Relaxed structures: Pm-3m BaMoO3(111) on R-3m As(0001)

3 cells of BaMoO3(111) on 7 of As(0001), with [1-21] along [41-50]; the film is strained by +0.9% and +0.9% in the plane and −0.6% along its normal. The learned potential PET-MAD placed the film on the substrate, for up to three pairs of terminations. DFT then relaxed up to 6 Å on each side of the interface, with the rest of the substrate held and the rest of the film rigid, and the same atoms of each slab alone.

The interface (56 As, 15 Ba, 15 Mo and 45 O atoms), relaxed in r2SCAN+rVV10:
131
Lattice="-1.8827 9.7827 0 -7.5307 -6.5218 0 0 0 38.4" pbc="T T F"
As -7.526 -6.519 6.989
As -5.643 -3.258 6.989
As -7.526 0.003 6.989
As -3.76 0.003 6.989
As -5.643 3.264 6.989
As -1.878 3.264 6.989
As -3.76 6.525 6.989
As -7.527 -2.171 8.283
As -3.761 -2.171 8.283
As -5.644 1.09 8.283
As -1.879 1.09 8.283
As -7.527 4.351 8.283
As -3.761 4.351 8.283
As -1.879 7.612 8.283
As -7.53 -4.348 10.581
As -5.647 -1.087 10.581
As -1.882 -1.087 10.581
As -7.53 2.174 10.581
As -3.765 2.174 10.581
As -5.647 5.435 10.581
As -1.882 5.435 10.581
As -5.648 -3.261 11.861
As -7.531 0 11.861
As -3.765 0 11.861
As 0 0 11.861
As -5.648 3.261 11.861
As -1.883 3.261 11.861
As -3.765 6.522 11.861
As -7.531 -2.174 14.152
As -3.765 -2.174 14.152
As -5.648 1.087 14.152
As -1.883 1.087 14.152
As -7.531 4.348 14.152
As -3.765 4.348 14.152
As -1.883 7.609 14.152
As -7.539 -4.346 15.439
As -5.664 -1.106 15.441
As -1.889 -1.063 15.443
As -3.765 2.177 15.438
As -5.631 5.425 15.442
As -1.885 5.434 15.44
As -7.529 2.175 15.456
As -5.446 -3.447 17.592
As -4.026 -0.083 17.596
As -3.694 6.791 17.603
As -1.889 3.241 18.161
As -3.767 -2.172 18.847
As -7.491 -5.769 19.07
As -8.214 -0.369 19.077
As -5.018 2.838 19.072
As -5.858 0.463 19.215
As -6.836 4.521 19.248
As -2.328 8.107 19.231
As -7.208 -2.884 19.27
As -2.629 1.124 19.281
As -3.314 4.984 19.277
Mo -6.325 -4.415 21.158
Mo -4.389 1.175 21.157
Mo -2.411 6.481 21.168
O -5.052 -3.244 22.182
Ba -6.839 -1.085 22.191
O -4.037 -0.527 22.18
Ba -1.268 -0.05 22.191
Ba -5.047 4.386 22.194
O -4.071 7.019 22.184
O -7.886 -3.858 22.286
O -8.764 1.116 22.282
O -5.99 1.615 22.295
O -3.137 2.242 22.273
O -7.81 3.768 22.285
O -2.121 4.864 22.285
Mo -3.755 -2.175 23.238
Mo -7.521 2.168 23.316
Mo -1.873 3.254 23.312
Ba -6.262 -4.345 24.528
O -8.131 -2.189 24.534
O -5.326 -1.628 24.491
O -2.494 -1.098 24.489
O -7.21 0.527 24.535
Ba -4.38 1.071 24.527
O -1.58 1.611 24.531
O -9.1 2.713 24.53
O -6.261 3.261 24.534
O -3.446 3.818 24.528
O -5.334 5.972 24.492
Ba -2.513 6.517 24.531
Mo -6.895 -1.092 25.698
Mo -1.247 -0.008 25.695
Mo -5.014 4.341 25.696
O -7.519 -5.446 26.817
O -6.582 -2.724 26.819
Ba -3.755 -2.182 26.818
O -8.46 -0.551 26.817
O -5.636 -0.011 26.817
O -2.812 0.536 26.817
Ba -7.521 2.166 26.818
O -4.699 2.711 26.819
Ba -1.873 3.253 26.818
O -6.577 4.884 26.817
O -3.753 5.424 26.817
O -2.817 8.146 26.819
Mo -6.266 -4.355 27.939
Mo -4.383 1.08 27.939
Mo -2.501 6.515 27.939
O -7.813 -3.822 29.096
O -5.03 -3.282 29.096
O -4.071 -0.532 29.098
O -8.795 1.066 29.096
O -5.93 1.613 29.096
O -3.147 2.153 29.096
O -7.837 3.816 29.098
O -2.189 4.903 29.098
O -4.048 7.048 29.096
Ba -6.893 -1.093 29.202
Ba -1.245 -0.006 29.202
Ba -5.011 4.342 29.202
Mo -3.756 -2.178 30.431
Mo -7.522 2.17 30.431
Mo -1.874 3.257 30.431
O -8.208 -2.24 31.297
O -5.244 -1.662 31.299
O -2.56 -1.153 31.297
O -7.229 0.62 31.293
O -1.58 1.707 31.293
O -9.009 2.685 31.299
O -6.325 3.195 31.297
O -3.361 3.772 31.299
O -5.346 6.055 31.293
Ba -6.268 -4.354 31.426
Ba -4.385 1.081 31.426
Ba -2.502 6.516 31.426

The strained slab of Pm-3m BaMoO3(111) alone (15 Ba, 15 Mo and 45 O atoms), relaxed in r2SCAN+rVV10:
75
Lattice="-1.8827 9.7827 0 -7.5307 -6.5218 0 0 0 23.04" pbc="T T F"
Mo -6.261 -4.352 6.54
Mo -4.379 1.083 6.54
Mo -2.496 6.518 6.54
O -7.903 -3.784 7.125
O -4.939 -3.223 7.131
O -4.039 -0.621 7.134
O -8.705 1.125 7.132
O -6.021 1.651 7.125
O -3.056 2.212 7.131
O -7.805 3.727 7.134
O -2.156 4.813 7.134
O -4.137 7.086 7.126
Ba -6.886 -1.092 7.386
Ba -1.238 -0.005 7.385
Ba -5.003 4.342 7.386
Mo -3.75 -2.179 8.382
Mo -7.516 2.169 8.382
Mo -1.868 3.256 8.382
O -5.353 -1.626 9.549
O -9.118 2.722 9.549
O -3.47 3.809 9.549
O -8.129 -2.163 9.551
O -2.481 -1.076 9.551
O -7.2 0.516 9.55
O -1.552 1.603 9.55
O -6.247 3.272 9.551
O -5.318 5.951 9.55
Ba -6.267 -4.352 9.712
Ba -4.385 1.083 9.712
Ba -2.502 6.518 9.712
Mo -6.896 -1.091 10.772
Mo -1.248 -0.004 10.772
Mo -5.013 4.344 10.772
O -7.523 -5.441 11.909
O -6.586 -2.718 11.911
Ba -3.76 -2.177 11.91
O -8.464 -0.546 11.909
O -5.64 -0.006 11.909
O -2.816 0.541 11.909
Ba -7.525 2.171 11.91
O -4.703 2.716 11.911
Ba -1.877 3.258 11.91
O -6.582 4.889 11.909
O -3.758 5.429 11.909
O -2.821 8.151 11.911
Mo -6.27 -4.35 13.03
Mo -4.388 1.085 13.03
Mo -2.505 6.52 13.03
O -7.817 -3.817 14.188
O -5.034 -3.277 14.188
O -4.076 -0.527 14.189
O -8.799 1.071 14.188
O -5.935 1.618 14.188
O -3.151 2.158 14.188
O -7.841 3.821 14.189
O -2.193 4.908 14.189
O -4.052 7.053 14.188
Ba -6.898 -1.088 14.294
Ba -1.25 -0.001 14.294
Ba -5.015 4.347 14.294
Mo -3.761 -2.173 15.523
Mo -7.526 2.175 15.523
Mo -1.878 3.262 15.523
O -8.212 -2.235 16.389
O -5.248 -1.657 16.391
O -2.564 -1.148 16.389
O -7.233 0.625 16.384
O -1.585 1.712 16.384
O -9.013 2.69 16.391
O -6.33 3.2 16.389
O -3.365 3.778 16.391
O -5.35 6.059 16.384
Ba -6.272 -4.349 16.517
Ba -4.389 1.086 16.517
Ba -2.507 6.521 16.517

The interface (56 As, 15 Ba, 15 Mo and 45 O atoms), relaxed in r2SCAN+rVV10:
131
Lattice="-1.8827 9.7827 0 -7.5307 -6.5218 0 0 0 38.4" pbc="T T F"
As -7.526 -6.519 6.575
As -5.643 -3.258 6.575
As -7.526 0.003 6.575
As -3.76 0.003 6.575
As -5.643 3.264 6.575
As -1.878 3.264 6.575
As -3.76 6.525 6.575
As -7.527 -2.171 7.869
As -3.761 -2.171 7.869
As -5.644 1.09 7.869
As -1.879 1.09 7.869
As -7.527 4.351 7.869
As -3.761 4.351 7.869
As -1.879 7.612 7.869
As -7.53 -4.348 10.167
As -5.647 -1.087 10.167
As -1.882 -1.087 10.167
As -7.53 2.174 10.167
As -3.765 2.174 10.167
As -5.647 5.435 10.167
As -1.882 5.435 10.167
As -5.648 -3.261 11.447
As -7.531 0 11.447
As -3.765 0 11.447
As 0 0 11.447
As -5.648 3.261 11.447
As -1.883 3.261 11.447
As -3.765 6.522 11.447
As -7.531 -2.174 13.738
As -3.765 -2.174 13.738
As -5.648 1.087 13.738
As -1.883 1.087 13.738
As -7.531 4.348 13.738
As -3.765 4.348 13.738
As -1.883 7.609 13.738
As -7.535 -4.357 15.011
As -5.652 -1.095 15.013
As -1.888 -1.093 15.009
As -7.534 2.166 15.011
As -3.768 2.166 15.014
As -5.649 5.426 15.014
As -1.891 5.428 15.015
As -9.397 3.256 17.245
As -5.636 -3.251 17.261
As -7.499 -0.013 17.275
As -3.743 -0.002 17.272
As -5.655 3.231 17.253
As -1.826 3.24 17.265
As -3.73 6.554 17.262
As -3.754 4.334 18.446
As -3.764 -2.18 18.548
As -7.524 4.344 18.528
As -7.497 -2.18 18.583
As -5.634 1.059 18.568
As -1.857 1.066 18.569
As -1.844 7.609 18.565
Ba -5.215 -0.986 21.631
Ba -9.013 3.346 21.594
Ba -3.311 4.452 21.757
O -6.071 -3.731 21.951
O -8.053 -1.438 21.999
O -2.408 -0.364 21.968
O -7.172 1.136 21.959
O -4.182 1.694 21.98
O -1.51 2.204 21.984
O -6.176 3.988 21.971
O -5.281 6.555 21.996
O -2.311 7.131 22.001
Mo -8.342 0.115 22.845
Mo -2.701 1.175 22.839
Mo -6.486 5.526 22.824
Ba -7.719 -3.165 24.025
Ba -5.84 2.274 24.021
Ba -3.965 7.705 24.031
O -4.912 -2.603 24.175
O -6.762 -0.437 24.177
O -3.966 0.085 24.177
O -1.118 0.627 24.176
O -8.658 1.742 24.179
O -3.016 2.828 24.183
O -7.735 4.442 24.169
O -4.88 4.974 24.183
O -2.086 5.519 24.196
Mo -5.215 -0.989 25.313
Mo -8.979 3.359 25.313
Mo -3.33 4.444 25.323
Ba -8.351 0.099 26.413
Ba -2.703 1.183 26.41
Ba -6.47 5.533 26.406
O -7.409 -4.793 26.452
O -6.471 -2.074 26.453
O -3.646 -1.534 26.458
O -5.525 0.641 26.454
O -7.408 2.819 26.457
O -4.583 3.357 26.458
O -1.764 3.901 26.465
O -3.646 6.075 26.459
O -2.701 8.792 26.454
Mo -7.722 -3.164 27.585
Mo -5.839 2.271 27.585
Mo -3.956 7.705 27.585
Ba -5.212 -0.99 28.651
Ba -8.977 3.358 28.651
Ba -3.329 4.445 28.651
O -6.163 -3.705 28.787
O -8.031 -1.545 28.79
O -2.383 -0.458 28.79
O -7.084 1.191 28.788
O -4.281 1.73 28.787
O -1.436 2.278 28.788
O -6.149 3.89 28.79
O -5.202 6.626 28.788
O -2.398 7.165 28.787
Mo -8.35 0.099 29.982
Mo -2.702 1.186 29.982
Mo -6.467 5.534 29.982
Ba -7.721 -3.163 30.932
Ba -5.838 2.272 30.932
Ba -3.955 7.707 30.932
O -4.877 -2.698 31.224
O -6.863 -0.416 31.231
O -3.883 0.159 31.234
O -1.215 0.671 31.231
O -8.643 1.65 31.224
O -2.994 2.737 31.224
O -7.649 4.506 31.234
O -4.98 5.019 31.231
O -2.001 5.593 31.234
Mo -5.209 -0.983 31.82
Mo -8.975 3.365 31.82
Mo -3.326 4.452 31.82

The strained slab of Pm-3m BaMoO3(111) alone (15 Ba, 15 Mo and 45 O atoms), relaxed in r2SCAN+rVV10:
75
Lattice="-1.8827 9.7827 0 -7.5307 -6.5218 0 0 0 23.04" pbc="T T F"
Ba -5.205 -0.989 6.527
Ba -8.971 3.359 6.527
Ba -3.323 4.446 6.527
O -6.062 -3.735 6.659
O -8.048 -1.444 6.658
O -2.4 -0.357 6.658
O -7.157 1.126 6.658
O -4.179 1.699 6.659
O -1.509 2.213 6.658
O -6.166 3.991 6.658
O -5.274 6.56 6.658
O -2.296 7.134 6.659
Mo -8.343 0.098 7.546
Mo -2.695 1.185 7.546
Mo -6.46 5.533 7.546
Ba -7.716 -3.163 8.733
Ba -5.834 2.272 8.733
Ba -3.951 7.707 8.733
O -4.894 -2.603 8.862
O -6.762 -0.451 8.862
O -3.963 0.087 8.862
O -1.114 0.636 8.862
O -8.66 1.745 8.862
O -3.012 2.832 8.862
O -7.729 4.435 8.862
O -4.879 4.984 8.862
O -2.08 5.522 8.862
Mo -5.208 -0.988 10.032
Mo -8.973 3.359 10.032
Mo -3.325 4.447 10.032
Ba -8.347 0.099 11.115
Ba -2.699 1.186 11.115
Ba -6.464 5.534 11.115
O -7.405 -4.789 11.157
O -6.465 -2.077 11.157
O -3.636 -1.532 11.162
O -5.523 0.646 11.157
O -7.402 2.816 11.162
O -4.583 3.357 11.157
O -1.754 3.903 11.162
O -3.64 6.08 11.157
O -2.7 8.792 11.157
Mo -7.717 -3.163 12.288
Mo -5.834 2.272 12.288
Mo -3.951 7.707 12.288
Ba -5.207 -0.988 13.354
Ba -8.972 3.359 13.354
Ba -3.324 4.446 13.354
O -6.159 -3.704 13.49
O -8.026 -1.544 13.493
O -2.378 -0.457 13.493
O -7.079 1.193 13.491
O -4.276 1.731 13.49
O -1.431 2.279 13.491
O -6.144 3.891 13.493
O -5.197 6.627 13.491
O -2.393 7.166 13.49
Mo -8.345 0.1 14.685
Mo -2.697 1.187 14.685
Mo -6.462 5.535 14.685
Ba -7.716 -3.161 15.635
Ba -5.833 2.274 15.635
Ba -3.95 7.708 15.635
O -4.872 -2.697 15.927
O -6.858 -0.414 15.934
O -3.879 0.16 15.937
O -1.21 0.672 15.934
O -8.638 1.651 15.927
O -2.99 2.738 15.927
O -7.644 4.508 15.937
O -4.975 5.02 15.934
O -1.996 5.595 15.937
Mo -5.204 -0.982 16.523
Mo -8.97 3.366 16.523
Mo -3.322 4.453 16.523
